Relaxed structures from a DFT study of these cases:
- tricarbonyl(cycloheptatriene)molybdenum adsorbed on a full inhibitor layer of butanethiol (bound by BuSH → C4H9S* + ½ H2; 5.9 per nm²) on bare Mo(110)
- the reaction [C4H9S]* + Mo(cht)(CO)3 → [C4H9S]Mo(cht)(CO)2* + CO (Mo(cht)(CO)3 = tricarbonyl(cycloheptatriene)molybdenum) at a full inhibitor layer of butanethiol (bound by BuSH → C4H9S* + ½ H2; 5.9 per nm²) on bare Mo(110)
- the reaction Mo(cht)(CO)3 → Mo(cht)(CO)2* + CO* (Mo(cht)(CO)3 = tricarbonyl(cycloheptatriene)molybdenum) at a full inhibitor layer of butanethiol (bound by BuSH → C4H9S* + ½ H2; 5.9 per nm²) on bare Mo(110)
- tricarbonyl(cycloheptatriene)molybdenum adsorbed on a full inhibitor layer of butanethiol (bound by BuSH → C4H9S* + ½ H2; 5.9 per nm²), less one molecule per cell, on bare Mo(110)
- the reaction Mo(cht)(CO)3 → Mo(cht)(CO)2* + CO* (Mo(cht)(CO)3 = tricarbonyl(cycloheptatriene)molybdenum) at a full inhibitor layer of butanethiol (bound by BuSH → C4H9S* + ½ H2; 5.9 per nm²), less one molecule per cell, on bare Mo(110)
- the reaction [C4H9S]* + Mo(cht)(CO)3 → [C4H9S]Mo(cht)(CO)2* + CO (Mo(cht)(CO)3 = tricarbonyl(cycloheptatriene)molybdenum) at a full inhibitor layer of butanethiol (bound by BuSH → C4H9S* + ½ H2; 5.9 per nm²), less one molecule per cell, on bare Mo(110)

They can include metastable forms and reference structures, such as a clean host or a free molecule. Learned potentials proposed many of the starting structures, and made any amorphous part.

A slab (C46H89Mo89O3S9), relaxed in r2SCAN+rVV10 with the first 44 atoms held:
236
Lattice="12.9631 0 0 -6.1003 11.8623 0 0 0 32.5" pbc="T T F"
Mo 6.482 0 6
Mo 9.15 0.539 6
Mo 11.819 1.078 6
Mo 1.525 1.618 6
Mo 4.194 2.157 6
Mo 6.863 2.696 6
Mo 9.532 3.235 6
Mo -0.762 3.774 6
Mo 1.906 4.314 6
Mo 4.575 4.853 6
Mo 7.244 5.392 6
Mo -3.05 5.931 6
Mo -0.381 6.47 6
Mo 2.288 7.01 6
Mo 4.957 7.549 6
Mo 7.625 8.088 6
Mo -2.669 8.627 6
Mo 0 9.166 6
Mo 2.669 9.706 6
Mo 5.338 10.245 6
Mo -4.957 10.784 6
Mo -2.288 11.323 6
Mo 0 0 8.223
Mo 2.669 0.539 8.223
Mo 5.338 1.078 8.223
Mo 8.007 1.618 8.223
Mo 10.676 2.157 8.223
Mo 0.381 2.696 8.223
Mo 3.05 3.235 8.223
Mo 5.719 3.774 8.223
Mo 8.388 4.314 8.223
Mo -1.906 4.853 8.223
Mo 0.763 5.392 8.223
Mo 3.431 5.931 8.223
Mo 6.1 6.47 8.223
Mo 8.769 7.01 8.223
Mo -1.525 7.549 8.223
Mo 1.144 8.088 8.223
Mo 3.813 8.627 8.223
Mo 6.482 9.166 8.223
Mo -3.813 9.706 8.223
Mo -1.144 10.245 8.223
Mo 1.525 10.784 8.223
Mo 4.194 11.323 8.223
Mo 11.795 1.097 10.423
Mo 1.541 1.605 10.443
Mo 6.839 2.719 10.437
Mo 1.885 4.343 10.443
Mo -3.059 5.954 10.437
Mo 7.61 8.097 10.444
Mo -2.659 8.618 10.449
Mo 2.654 9.713 10.427
Mo 5.348 10.227 10.443
Mo -2.304 11.337 10.423
Mo 0.394 11.843 10.434
Mo 9.148 0.539 10.452
Mo 4.182 2.159 10.462
Mo 9.541 3.236 10.475
Mo -0.775 3.776 10.469
Mo 4.563 4.851 10.453
Mo 7.241 5.384 10.458
Mo -0.4 6.475 10.458
Mo 2.289 6.997 10.458
Mo 4.97 7.542 10.466
Mo 0.013 9.163 10.46
Mo -4.948 10.785 10.453
Mo 5.337 1.04 12.574
Mo 7.978 1.592 12.553
Mo 0.379 2.665 12.574
Mo 3.074 3.204 12.597
Mo 8.381 4.333 12.643
Mo -1.879 4.819 12.629
Mo 6.107 6.47 12.596
Mo 8.807 6.975 12.611
Mo 1.162 8.078 12.59
Mo 3.833 8.603 12.578
Mo -3.778 9.686 12.562
Mo -1.123 10.236 12.568
Mo 4.213 11.281 12.564
Mo 6.858 11.856 12.55
Mo 5.758 3.766 12.687
Mo 0.827 5.377 12.669
Mo 3.43 5.919 12.687
Mo -1.512 7.528 12.698
Mo 6.51 9.178 12.729
Mo 1.543 10.789 12.74
Mo 2.637 0.499 12.773
Mo 10.627 2.093 12.763
S 9.179 0.616 14.382
S 3.984 1.904 14.397
S -1.031 3.404 14.401
S 0.198 9.518 14.436
S -4.883 10.951 14.395
S 5.18 7.995 14.467
S -2.826 6.672 14.622
S 7.154 3.796 14.704
S 2.189 5.227 14.697
H 7.338 6.093 15.506
H 2.333 7.48 15.619
H -2.629 8.887 15.598
H 5.14 9.992 15.76
H 0.133 11.42 15.845
H 1.024 0.85 15.949
H 3.998 3.57 16.044
C 7.07 5.141 15.972
C 2.094 6.501 16.043
C -2.876 7.907 16.015
H 8.93 2.224 16.086
H -1.14 4.98 16.131
C 5.06 8.946 16.069
C 0.079 10.356 16.094
C -5.055 11.633 16.121
C 9.017 1.138 16.161
C 3.923 2.487 16.159
C -1.144 3.89 16.185
H 6.029 5.195 16.306
H -3.918 7.924 16.346
H 1.051 6.513 16.377
H 4.04 8.769 16.421
H -0.933 10.141 16.447
H 8.051 0.749 16.489
H 2.916 2.257 16.515
H 10.831 3.572 16.524
H 6.919 11.317 16.461
H 11.105 0.982 16.613
H 5.979 2.074 16.595
H 0.934 3.577 16.602
H 9.034 4.765 16.704
H 7.09 8.735 16.715
H 2.123 10.13 16.704
H -2.986 11.448 16.652
H 4.067 6.157 16.802
H -0.907 7.528 16.768
C 10.145 0.718 17.075
C 5.003 1.964 17.082
C -0.033 3.39 17.083
C 8.012 4.772 17.103
C -1.943 7.474 17.129
C 6.083 8.56 17.112
C 1.121 9.939 17.107
C -3.967 11.233 17.094
H -0.114 2.308 17.229
C 3.033 6.09 17.165
H 4.047 11.493 17.202
H 4.859 0.898 17.283
H 6.013 7.489 17.32
H 1.056 8.861 17.283
H -4.001 10.154 17.269
H 7.798 3.747 17.43
H 2.863 5.034 17.402
H -2.132 6.422 17.366
H 8.152 6.723 17.996
H 2.02 1.198 18.215
H 5.152 3.817 18.158
H 0.007 5.189 18.249
H 3.031 7.968 18.214
H -1.943 9.352 18.181
H 5.953 10.421 18.178
H 0.984 11.768 18.229
H 10.018 2.492 18.287
C 7.949 5.695 18.311
C 1.974 0.123 18.415
C 10.019 1.407 18.436
C 4.982 2.759 18.389
C -0.098 4.113 18.43
C 2.876 6.909 18.439
C -2.093 8.292 18.406
C 5.887 9.352 18.404
C 0.929 10.692 18.423
H 6.932 5.693 18.722
H 3.979 2.702 18.829
H 1.841 6.822 18.794
H -3.125 8.201 18.765
H 4.869 9.184 18.773
H -0.086 10.506 18.793
H -5.13 11.795 18.812
H 9.042 1.167 18.874
H -1.092 3.978 18.872
H 12.106 1.168 18.954
H 7.019 2.326 19.01
H 1.961 3.76 19.013
H 9.954 5.249 18.998
H 7.911 9.152 19.149
H -2.078 11.739 19.09
H 4.871 6.554 19.21
H -0.097 7.935 19.167
H 2.958 10.5 19.169
C 11.125 1.03 19.412
C 6.004 2.294 19.417
C 0.956 3.663 19.431
C 8.935 5.279 19.389
C 3.833 6.472 19.54
C -1.134 7.858 19.505
C 6.887 9.001 19.497
C 1.933 10.314 19.501
C -3.094 11.621 19.474
H 5.803 1.266 19.729
H 0.814 2.618 19.716
H 4.951 11.845 19.718
H 8.701 4.281 19.769
H 3.661 5.43 19.821
H -1.312 6.822 19.802
H 6.793 7.958 19.807
H 1.857 9.257 19.763
H -3.206 10.585 19.801
H 8.925 5.962 20.241
H 11.093 1.655 20.307
H 5.987 2.931 20.304
H 0.909 4.262 20.342
H 2.908 0.399 20.354
H 3.722 7.082 20.439
H -1.238 8.481 20.397
H 6.742 9.625 20.382
H 1.767 10.889 20.414
H 9.36 0.545 21.444
O -1.863 4.264 21.501
H 7.07 1.009 21.654
O 6.891 5.09 21.909
C 10.255 3.807 22.148
C 9.029 0.84 22.432
C 7.608 4.334 22.414
C 7.656 1.115 22.559
H 11.071 1.025 23.007
Mo 8.827 3.046 23.264
C 10.061 1.036 23.405
H 5.978 2.047 23.478
C 6.968 1.657 23.691
C 9.244 4.402 24.64
C 9.903 1.382 24.733
C 7.479 1.871 24.957
H 10.804 1.639 25.277
C 8.654 1.126 25.54
O 9.482 5.156 25.479
H 8.445 0.05 25.604
H 6.857 2.434 25.642
H 8.82 1.477 26.557

A slab (C46H89Mo89O3S9), relaxed in r2SCAN+rVV10 with the first 44 atoms held:
236
Lattice="12.9631 0 0 -6.1003 11.8623 0 0 0 32.5" pbc="T T F"
Mo 6.482 0 6
Mo 9.15 0.539 6
Mo 11.819 1.078 6
Mo 1.525 1.618 6
Mo 4.194 2.157 6
Mo 6.863 2.696 6
Mo 9.532 3.235 6
Mo -0.762 3.774 6
Mo 1.906 4.314 6
Mo 4.575 4.853 6
Mo 7.244 5.392 6
Mo -3.05 5.931 6
Mo -0.381 6.47 6
Mo 2.288 7.01 6
Mo 4.957 7.549 6
Mo 7.625 8.088 6
Mo -2.669 8.627 6
Mo 0 9.166 6
Mo 2.669 9.706 6
Mo 5.338 10.245 6
Mo -4.957 10.784 6
Mo -2.288 11.323 6
Mo 0 0 8.223
Mo 2.669 0.539 8.223
Mo 5.338 1.078 8.223
Mo 8.007 1.618 8.223
Mo 10.676 2.157 8.223
Mo 0.381 2.696 8.223
Mo 3.05 3.235 8.223
Mo 5.719 3.774 8.223
Mo 8.388 4.314 8.223
Mo -1.906 4.853 8.223
Mo 0.763 5.392 8.223
Mo 3.431 5.931 8.223
Mo 6.1 6.47 8.223
Mo 8.769 7.01 8.223
Mo -1.525 7.549 8.223
Mo 1.144 8.088 8.223
Mo 3.813 8.627 8.223
Mo 6.482 9.166 8.223
Mo -3.813 9.706 8.223
Mo -1.144 10.245 8.223
Mo 1.525 10.784 8.223
Mo 4.194 11.323 8.223
Mo 9.144 0.544 10.438
Mo 11.799 1.097 10.425
Mo 6.836 2.722 10.427
Mo 1.889 4.33 10.447
Mo 9.9 5.941 10.442
Mo 2.293 7.002 10.434
Mo -2.649 8.618 10.425
Mo 2.648 9.71 10.427
Mo 5.351 10.222 10.437
Mo -4.953 10.787 10.448
Mo -2.293 11.326 10.45
Mo 0.391 11.846 10.436
Mo 1.563 1.615 10.471
Mo 4.184 2.155 10.469
Mo 9.55 3.246 10.496
Mo -0.762 3.757 10.453
Mo 4.541 4.849 10.475
Mo 7.239 5.382 10.453
Mo -0.408 6.463 10.466
Mo 4.971 7.551 10.464
Mo 7.617 8.095 10.457
Mo 0.01 9.174 10.463
Mo 12.932 0.007 12.546
Mo 4.208 11.268 12.549
Mo 5.334 1.066 12.573
Mo 7.963 1.595 12.554
Mo 0.339 2.674 12.578
Mo 0.794 5.431 12.61
Mo 3.44 5.935 12.638
Mo 6.108 6.472 12.603
Mo 8.773 6.991 12.588
Mo -1.52 7.548 12.616
Mo 1.156 8.087 12.613
Mo 3.834 8.607 12.587
Mo -3.767 9.692 12.563
Mo -1.142 10.232 12.608
Mo 10.599 2.08 12.74
Mo 5.774 3.785 12.67
Mo 8.354 4.326 12.655
Mo 1.538 10.801 12.697
Mo 2.596 0.487 12.765
Mo 3.058 3.249 12.765
Mo -1.89 4.841 12.764
Mo 6.521 9.185 12.758
S -4.965 10.788 14.342
S 9.172 0.586 14.359
S 3.937 1.724 14.41
S -1.074 3.282 14.405
S 0.343 9.478 14.443
S 2.21 4.884 14.524
S -2.713 6.411 14.471
S 5.198 7.964 14.457
S 7.138 3.669 14.7
H 7.558 5.825 15.776
H 2.674 6.872 15.764
H -0.829 6.666 15.924
H -1.827 8.12 15.895
H 5.289 9.829 15.948
H 2.16 10.012 15.89
H 3.952 5.666 16.004
C 2.87 5.82 15.995
C -1.856 7.034 16
C 1.08 10.081 16.042
H -2.665 10.646 16.004
C 9.032 1.134 16.128
H 9.259 2.199 16.081
C 7.008 4.924 16.06
H 5.95 5.183 16.146
C 5.015 8.785 16.124
H 0.796 11.134 16.105
C 3.92 2.189 16.201
H 4.129 3.261 16.202
C -1.081 3.557 16.226
C -4.758 10.989 16.183
H 1.368 0.207 16.34
H 3.938 8.748 16.315
H 7.97 1.044 16.365
H -0.802 4.603 16.355
H 2.893 2.032 16.542
H 0.891 2.823 16.535
H -3.579 9.236 16.503
H 10.852 3.425 16.567
H 7.303 10.582 16.647
H -0.35 1.604 16.735
H 5.927 1.623 16.657
C -3.486 10.317 16.654
H 10.947 0.461 16.839
C -0.11 2.65 16.946
H 4.746 0.364 16.992
C 9.893 0.406 17.132
C 4.922 1.442 17.053
H 0.815 8.245 17.135
H 6.854 8.197 17.093
H 1.141 5.57 17.239
H 3.535 11.205 17.161
H 8.609 4.148 17.267
C 7.525 4.293 17.342
C 2.221 5.389 17.294
H -2.68 5.507 17.267
C -2.545 6.592 17.276
H -3.553 7.022 17.317
H 5.515 7.093 17.335
C 5.772 8.153 17.272
C 0.622 9.317 17.263
H 7.099 3.288 17.444
H 2.348 4.311 17.435
H -0.462 9.424 17.368
C -3.162 10.617 18.118
H -2.129 10.315 18.317
H -3.196 11.7 18.281
C -0.127 2.902 18.45
H -0.71 6.672 18.387
H 2.656 7.201 18.375
H 2.388 9.614 18.446
C 9.693 1.026 18.515
C 4.816 1.913 18.503
H 9.934 2.093 18.465
H 3.892 5.967 18.511
C 2.806 6.122 18.498
H 7.67 6.08 18.537
C -1.752 6.989 18.518
C 1.317 9.831 18.522
H 5.778 9.882 18.549
H 1.238 10.922 18.546
H 5.082 2.976 18.556
H 0.071 3.96 18.647
C 7.2 5.093 18.594
H 6.119 5.277 18.624
H -1.724 8.079 18.595
H 4.321 8.933 18.639
C 5.412 8.851 18.583
H 8.629 0.982 18.766
H 3.771 1.851 18.819
H -1.127 2.713 18.845
H 1.9 2.312 18.891
H -4.074 8.841 18.941
H 0.746 0.985 18.975
H -5.114 10.263 19.005
C -4.083 9.922 19.106
H 6.724 1.185 19.223
C 0.885 2.048 19.195
H 5.39 0.053 19.449
H 11.56 0.308 19.356
C 5.664 1.11 19.474
C 10.501 0.359 19.617
H -2.26 5.301 19.776
C 2.213 5.655 19.82
H 1.129 5.794 19.844
C -2.305 6.392 19.802
H 6.991 8.008 19.828
H 0.84 8.159 19.825
C 5.911 8.154 19.842
C 0.766 9.249 19.815
H 4.053 11.201 19.798
H 8.697 4.172 19.875
C 7.625 4.382 19.87
H -0.29 9.504 19.945
H 7.104 3.426 19.966
H 2.406 4.591 19.98
H -3.346 6.679 19.966
H 5.448 7.171 19.952
H -3.777 10.102 20.139
H 0.806 2.186 20.274
H 10.427 0.921 20.55
H 5.536 1.46 20.501
H 2.636 6.204 20.664
H -1.736 6.72 20.675
H 5.668 8.738 20.733
H 1.307 9.629 20.684
H 7.407 4.98 20.757
H 8.027 1.26 21.448
O -1.339 3.342 21.433
H 6.547 2.917 22.215
C 10.785 3.226 22.226
C 8.065 1.472 22.511
H 9.833 0.293 22.638
O 8.977 6.147 22.791
C 7.176 2.461 22.97
C 9.102 5.039 23.101
C 9.103 0.817 23.246
Mo 9.359 3.147 23.565
C 7.104 3.045 24.275
H 6.54 3.97 24.328
C 9.359 0.907 24.601
H 10.284 0.463 24.948
C 10.684 3.687 24.93
C 7.785 2.655 25.411
C 8.335 1.27 25.647
H 7.525 0.529 25.675
O -1.524 3.964 25.756
H 7.718 3.316 26.267
H 8.815 1.249 26.625

A slab (C36H81Mo88S9), relaxed in r2SCAN+rVV10 with the first 44 atoms held:
214
Lattice="12.9631 0 0 -6.1003 11.8623 0 0 0 27.5" pbc="T T F"
Mo 6.482 0 6
Mo 9.15 0.539 6
Mo 11.819 1.078 6
Mo 1.525 1.618 6
Mo 4.194 2.157 6
Mo 6.863 2.696 6
Mo 9.532 3.235 6
Mo -0.762 3.774 6
Mo 1.906 4.314 6
Mo 4.575 4.853 6
Mo 7.244 5.392 6
Mo -3.05 5.931 6
Mo -0.381 6.47 6
Mo 2.288 7.01 6
Mo 4.957 7.549 6
Mo 7.625 8.088 6
Mo -2.669 8.627 6
Mo 0 9.166 6
Mo 2.669 9.706 6
Mo 5.338 10.245 6
Mo -4.957 10.784 6
Mo -2.288 11.323 6
Mo 0 0 8.223
Mo 2.669 0.539 8.223
Mo 5.338 1.078 8.223
Mo 8.007 1.618 8.223
Mo 10.676 2.157 8.223
Mo 0.381 2.696 8.223
Mo 3.05 3.235 8.223
Mo 5.719 3.774 8.223
Mo 8.388 4.314 8.223
Mo -1.906 4.853 8.223
Mo 0.763 5.392 8.223
Mo 3.431 5.931 8.223
Mo 6.1 6.47 8.223
Mo 8.769 7.01 8.223
Mo -1.525 7.549 8.223
Mo 1.144 8.088 8.223
Mo 3.813 8.627 8.223
Mo 6.482 9.166 8.223
Mo -3.813 9.706 8.223
Mo -1.144 10.245 8.223
Mo 1.525 10.784 8.223
Mo 4.194 11.323 8.223
Mo 6.493 0.016 10.378
Mo 11.803 1.095 10.415
Mo 1.563 1.593 10.436
Mo -0.763 3.783 10.448
Mo 1.891 4.353 10.446
Mo 9.888 5.95 10.423
Mo -2.673 8.607 10.432
Mo 2.664 9.709 10.434
Mo 9.163 0.555 10.466
Mo 4.185 2.163 10.465
Mo 6.848 2.714 10.456
Mo 9.54 3.236 10.469
Mo 4.558 4.852 10.455
Mo 7.23 5.381 10.46
Mo -0.398 6.465 10.45
Mo 2.287 7.016 10.51
Mo 4.974 7.548 10.471
Mo 7.603 8.1 10.451
Mo -0.003 9.152 10.455
Mo 5.332 10.224 10.481
Mo -4.946 10.782 10.452
Mo -2.273 11.314 10.466
Mo 0.428 2.636 12.533
Mo 1.51 10.757 12.539
Mo 0.005 0.004 12.559
Mo 5.391 1.007 12.572
Mo 8.039 1.557 12.609
Mo 3.094 3.195 12.594
Mo 8.376 4.338 12.634
Mo -1.925 4.846 12.579
Mo 6.087 6.473 12.585
Mo 8.792 6.972 12.608
Mo -3.773 9.69 12.566
Mo -1.137 10.221 12.552
Mo 4.241 11.37 12.613
Mo 10.729 2.198 12.749
Mo 5.762 3.758 12.704
Mo 3.434 5.921 12.657
Mo -1.537 7.549 12.66
Mo 1.008 7.99 12.655
Mo 6.525 9.211 12.733
Mo 2.67 0.489 12.798
Mo 0.803 5.336 12.767
Mo 3.81 8.674 12.772
S 9.507 0.962 14.442
S 4.043 1.881 14.365
S -0.798 3.651 14.352
S 2.041 9.333 14.382
S -4.867 10.944 14.392
S 5.343 7.988 14.494
S -2.808 6.723 14.619
S 7.18 3.796 14.713
S 2.348 5.183 14.716
H 7.42 6.087 15.528
H -2.463 8.908 15.64
H 1.422 11.245 15.631
H 2.441 7.368 15.765
H 5.117 9.934 15.84
C 1.922 10.328 15.948
H 1.035 0.817 15.975
C 7.12 5.141 15.988
C -2.815 7.946 16.023
H 9.44 2.653 16.091
H 4.091 3.439 16.106
H -0.775 5.201 16.11
C 2.244 6.369 16.146
C 5.123 8.876 16.119
C -5.027 11.598 16.13
C 9.402 1.569 16.183
C 4.032 2.35 16.153
C -0.856 4.115 16.153
H 2.962 10.566 16.168
H 6.077 5.221 16.309
H -3.863 8.046 16.322
H 8.397 1.303 16.52
H 6.106 1.942 16.492
H 3.042 2.082 16.529
H -1.865 3.87 16.492
H 1.207 6.338 16.494
H 4.125 8.597 16.465
H 6.955 11.266 16.478
H 1.196 3.689 16.608
H -2.948 11.417 16.627
H 11.453 1.277 16.727
H 9.065 4.739 16.767
H -0.916 7.371 16.825
H 7.164 8.788 16.77
H 4.238 6.109 16.882
C 5.151 1.787 17.006
H 0.146 9.743 17.009
H 5.032 0.707 17.147
C 10.461 1.033 17.118
C 0.21 3.524 17.055
C 8.032 4.744 17.136
C -3.921 11.199 17.083
H 0.083 2.442 17.153
C 3.212 5.97 17.246
C -1.961 7.411 17.156
C 6.167 8.556 17.162
C 1.231 9.737 17.159
H 4.309 11.802 17.166
H 1.522 8.697 17.325
H -3.945 10.12 17.255
H 7.803 3.714 17.435
H -2.256 6.377 17.37
H 6.158 7.483 17.374
H 3.109 4.899 17.454
H 8.229 6.662 18.093
H 1.362 11.638 18.147
H 2.067 1.158 18.215
H 5.313 3.584 18.161
H -1.739 9.25 18.249
H 5.941 10.414 18.213
H 0.245 5.266 18.305
C 2.034 0.081 18.41
C 5.156 2.515 18.352
H 10.324 2.712 18.45
C 0.136 4.184 18.433
C 7.94 5.641 18.361
H 3.122 7.815 18.363
C -2.057 8.221 18.441
C 5.917 9.345 18.446
C 1.625 10.597 18.364
C 10.272 1.62 18.515
C 3.015 6.741 18.548
H 2.718 10.579 18.455
H 6.897 5.692 18.694
H 4.164 2.434 18.811
H -3.107 8.28 18.752
H 4.901 9.139 18.804
H -5.061 11.743 18.822
H 9.258 1.39 18.86
H 7.207 2.084 18.893
H -0.866 4.035 18.854
H 1.986 6.597 18.899
H 2.186 3.765 19.004
H -2.004 11.701 19.036
H 12.3 1.277 19.187
H 9.855 5.058 19.187
H 7.939 9.24 19.212
C 6.208 2.015 19.33
H 5.022 6.521 19.328
H -0.18 7.532 19.267
C 1.18 3.681 19.421
C -3.01 11.582 19.445
C 11.279 1.112 19.535
C 8.812 5.139 19.504
H 6.036 0.973 19.603
C 3.993 6.32 19.636
C -1.228 7.612 19.564
C 6.92 9.044 19.55
H -0.082 10.2 19.648
H 11.158 0.039 19.706
H 1.017 2.632 19.677
C 1.009 10.181 19.689
H 8.493 4.147 19.833
H 3.914 5.251 19.846
H -1.581 6.607 19.806
H -3.111 10.545 19.773
H 6.87 7.998 19.859
H 1.313 9.169 19.965
H 6.207 2.605 20.249
H 3.013 0.358 20.328
H 1.156 4.256 20.349
H 8.779 5.809 20.367
H 6.739 9.664 20.431
H 11.169 1.618 20.496
H -1.268 8.212 20.475
H 1.325 10.853 20.491
H 3.815 6.86 20.569

A slab (C45H89Mo89O2S9), relaxed in r2SCAN+rVV10 with the first 44 atoms held:
234
Lattice="12.9631 0 0 -6.1003 11.8623 0 0 0 32.5" pbc="T T F"
Mo 6.482 0 6
Mo 9.15 0.539 6
Mo 11.819 1.078 6
Mo 1.525 1.618 6
Mo 4.194 2.157 6
Mo 6.863 2.696 6
Mo 9.532 3.235 6
Mo -0.762 3.774 6
Mo 1.906 4.314 6
Mo 4.575 4.853 6
Mo 7.244 5.392 6
Mo -3.05 5.931 6
Mo -0.381 6.47 6
Mo 2.288 7.01 6
Mo 4.957 7.549 6
Mo 7.625 8.088 6
Mo -2.669 8.627 6
Mo 0 9.166 6
Mo 2.669 9.706 6
Mo 5.338 10.245 6
Mo -4.957 10.784 6
Mo -2.288 11.323 6
Mo 0 0 8.223
Mo 2.669 0.539 8.223
Mo 5.338 1.078 8.223
Mo 8.007 1.618 8.223
Mo 10.676 2.157 8.223
Mo 0.381 2.696 8.223
Mo 3.05 3.235 8.223
Mo 5.719 3.774 8.223
Mo 8.388 4.314 8.223
Mo -1.906 4.853 8.223
Mo 0.763 5.392 8.223
Mo 3.431 5.931 8.223
Mo 6.1 6.47 8.223
Mo 8.769 7.01 8.223
Mo -1.525 7.549 8.223
Mo 1.144 8.088 8.223
Mo 3.813 8.627 8.223
Mo 6.482 9.166 8.223
Mo -3.813 9.706 8.223
Mo -1.144 10.245 8.223
Mo 1.525 10.784 8.223
Mo 4.194 11.323 8.223
Mo 11.8 1.118 10.414
Mo 1.558 1.625 10.445
Mo 6.859 2.699 10.426
Mo 1.919 4.326 10.439
Mo 4.552 4.857 10.397
Mo 7.271 5.37 10.435
Mo 4.983 7.562 10.441
Mo 7.606 8.096 10.421
Mo -2.707 8.661 10.392
Mo -4.987 10.787 10.414
Mo -2.278 11.345 10.443
Mo 6.476 0.001 10.466
Mo 9.139 0.53 10.476
Mo 4.187 2.145 10.456
Mo -0.75 3.786 10.509
Mo 9.915 5.923 10.482
Mo -0.404 6.471 10.46
Mo 2.305 7.019 10.454
Mo 0.001 9.178 10.463
Mo 2.649 9.704 10.475
Mo 5.315 10.215 10.481
Mo 9.542 3.242 10.564
Mo 5.734 3.789 12.494
Mo 3.517 5.965 12.536
Mo 6.113 6.469 12.548
Mo -3.827 9.667 12.496
Mo -6.089 11.856 12.517
Mo 2.607 0.487 12.611
Mo 5.366 1.088 12.646
Mo 0.406 2.658 12.571
Mo 8.83 6.985 12.569
Mo -1.559 7.645 12.565
Mo 1.134 8.054 12.643
Mo -1.168 10.306 12.643
Mo 4.225 11.309 12.577
Mo 7.993 1.516 12.703
Mo 0.868 5.438 12.725
Mo 10.665 2.109 12.751
Mo 3.079 3.2 12.751
Mo 8.312 4.294 12.767
Mo 6.537 9.213 12.752
Mo 1.495 10.685 12.75
Mo 3.798 8.665 12.865
Mo -1.753 4.794 12.984
C -0.305 7.006 14.042
H -2.325 10.752 14.289
O -0.385 5.72 14.431
S 5.507 7.79 14.442
S -5.245 10.737 14.438
S 9.503 0.816 14.48
S 3.642 1.604 14.483
S -0.912 3.045 14.52
S 6.825 3.064 14.461
S 2.577 4.958 14.457
S 9.406 5.637 14.457
S 2.278 9.341 14.719
Mo -0.099 8.877 15.025
H -3.019 8.551 15.052
C -1.768 10.252 15.139
H -0.266 11.795 15.283
C -2.356 9.085 15.732
H 5.749 10.809 15.779
C -0.737 10.973 15.812
H -0.199 0.437 15.91
H 1.761 1.04 15.864
H 4.915 3.263 15.868
H 5.877 4.737 15.877
H 9.059 2.577 16.024
C 5.926 3.653 16.001
H 2.148 6.725 15.972
C 6.746 11.21 15.97
C 2.673 1.596 16.069
H 7.776 5.4 16.149
C 2.13 5.642 16.119
C 8.718 5.943 16.145
H 8.493 7.007 16.094
C 9.094 1.497 16.177
H 2.404 2.646 16.181
H -1.059 4.708 16.18
H 1.089 5.353 16.248
H 3.95 10.244 16.206
H 8.063 1.164 16.308
C -1.114 3.626 16.26
H 4.203 7.491 16.331
C 5.201 7.918 16.267
H 5.129 8.985 16.443
C 2.895 10.033 16.354
H 2.387 10.99 16.391
H 10.827 3.348 16.494
C -0.164 7.678 16.554
C -0.142 10.491 16.976
C -2.741 8.962 17.127
H 0.84 3.504 17.158
H 3.991 5.598 17.208
H 6.191 6.243 17.22
H 0.792 10.993 17.202
H -2.602 11.847 17.23
C 3.415 1.072 17.282
H 4.443 1.452 17.291
H 10.938 1.509 17.302
H -0.086 2.035 17.318
H 6.593 2.113 17.324
C -0.168 3.125 17.33
C 6.542 3.207 17.309
H 3.089 4.113 17.29
C 2.977 5.2 17.295
C 9.577 5.611 17.343
H -2.41 6.09 17.255
C 6.094 7.322 17.338
H 7.098 7.738 17.278
H -3.68 8.441 17.275
H 7.421 9.644 17.257
C 7.355 10.734 17.267
H -4.575 11.082 17.347
H 10.046 0.027 17.432
C 9.931 1.106 17.379
H 7.573 3.563 17.38
H 9.746 4.535 17.388
O -0.323 6.995 17.485
H 1.555 8.838 17.49
H 3.204 8.312 17.603
C 2.579 9.198 17.577
C -2.112 9.378 18.23
C -0.778 10.027 18.259
H 5.539 10.787 18.402
H 12.546 0.402 18.483
H 1.68 1.092 18.543
H 4.752 3.26 18.493
C 5.763 3.67 18.535
H 5.639 4.754 18.501
C 6.557 11.177 18.487
C 2.703 1.474 18.568
H 2.603 2.562 18.595
H 9.137 2.689 18.604
H 1.303 5.251 18.625
C 2.322 5.639 18.608
C 8.916 6.038 18.647
H 2.2 6.724 18.603
H 8.729 7.113 18.621
H 8.225 1.209 18.672
C 9.247 1.601 18.657
C -0.696 3.613 18.682
H -0.722 4.706 18.667
H 7.935 5.562 18.722
H 4.459 7.245 18.714
C 5.468 7.659 18.699
H 11.223 3.304 18.765
H 5.339 8.744 18.753
H -0.084 9.368 18.799
C 2.732 9.94 18.901
H 2.072 10.815 18.911
H -0.832 10.926 18.896
H 3.748 10.333 18.985
H -2.567 9.177 19.198
C 3.397 0.993 19.832
H -2.241 6.196 19.829
H 7.323 9.653 19.823
C 7.171 10.733 19.806
H 4.421 1.368 19.888
H 6.542 2.197 19.93
C 0.06 3.133 19.913
C 6.415 3.279 19.854
H 1.085 3.498 19.93
H 3.162 4.131 19.945
C 3.044 5.215 19.882
C 9.74 5.719 19.886
H -2.657 11.765 19.863
C 9.936 1.235 19.966
H 10.964 1.591 19.998
H 0.105 2.042 19.965
H 7.405 3.73 19.962
H 9.898 4.644 20
H 4.042 5.647 19.958
H 6.271 6.11 20.02
C 6.189 7.196 19.959
H 7.198 7.601 20.034
H -4.819 11.2 19.963
H 9.959 0.157 20.124
H 1.452 8.62 20.07
C 2.446 9.072 20.122
H 3.168 8.258 20.207
H 2.868 1.331 20.728
H 5.806 3.601 20.703
H 6.531 10.995 20.652
H 9.406 1.681 20.811
H -0.432 3.488 20.822
H 2.479 5.535 20.761
H 9.24 6.077 20.789
H 5.635 7.533 20.84
H 2.498 9.66 21.041
